Relaxed structures: P63mc CdBr2(0001) [4H polytype] on Fd-3m Ge(111)

1 cell of CdBr2(0001) on 1 of Ge(111), with [1-210] along [10-1]; the film is strained by +0.3% and +0.3% in the plane and +0.4% along its normal. The learned potential PET-MAD placed the film on the substrate, for up to three pairs of terminations. DFT then relaxed up to 6 Å on each side of the interface, with the rest of the substrate held and the rest of the film rigid, and the same atoms of each slab alone.

The interface (8 Br, 4 Cd, 14 Ge and 1 H atoms), relaxed in r2SCAN+rVV10:
27
Lattice="4.0008 0 0 -2.0004 3.4648 0 0 0 60.48" pbc="T T F"
H 2.011 1.156 6.86
Ge 2.009 1.157 8.401
Ge 0.008 2.312 9.181
Ge 0.007 2.311 11.626
Ge 0.007 0.001 12.448
Ge 0 0 14.897
Ge 2 1.155 15.713
Ge 2 1.155 18.163
Ge 0 2.31 18.98
Ge 0 2.31 21.43
Ge 0 0 22.247
Ge -1.996 3.463 24.711
Ge 2.002 1.155 25.522
Ge 1.99 1.171 27.999
Ge -0.015 2.328 28.75
Br -0.008 0.032 31.598
Cd 1.995 1.188 33.169
Br -0.003 2.343 34.727
Br 0.009 0.042 37.871
Cd 0.009 2.352 39.44
Br 2.009 1.197 41.007
Br 0.009 0.042 44.201
Cd 2.01 1.197 45.771
Br 0.009 2.352 47.34
Br 0.012 0.045 50.476
Cd 0.012 2.356 52.034
Br 2.012 1.199 53.593

The strained slab of P63mc CdBr2(0001) [4H polytype] alone (8 Br and 4 Cd atoms), relaxed in r2SCAN+rVV10:
12
Lattice="4.0008 0 0 -2.0004 3.4648 0 0 0 35.84" pbc="T T F"
Br 0.014 0.041 6.926
Cd 2.015 1.198 8.486
Br 0.015 2.351 10.041
Br 0.016 0.049 13.192
Cd 0.016 2.359 14.761
Br 2.016 1.204 16.327
Br 0.016 0.049 19.522
Cd 2.017 1.203 21.091
Br 0.016 2.358 22.66
Br 0.019 0.052 25.797
Cd 0.019 2.362 27.354
Br 2.019 1.206 28.914
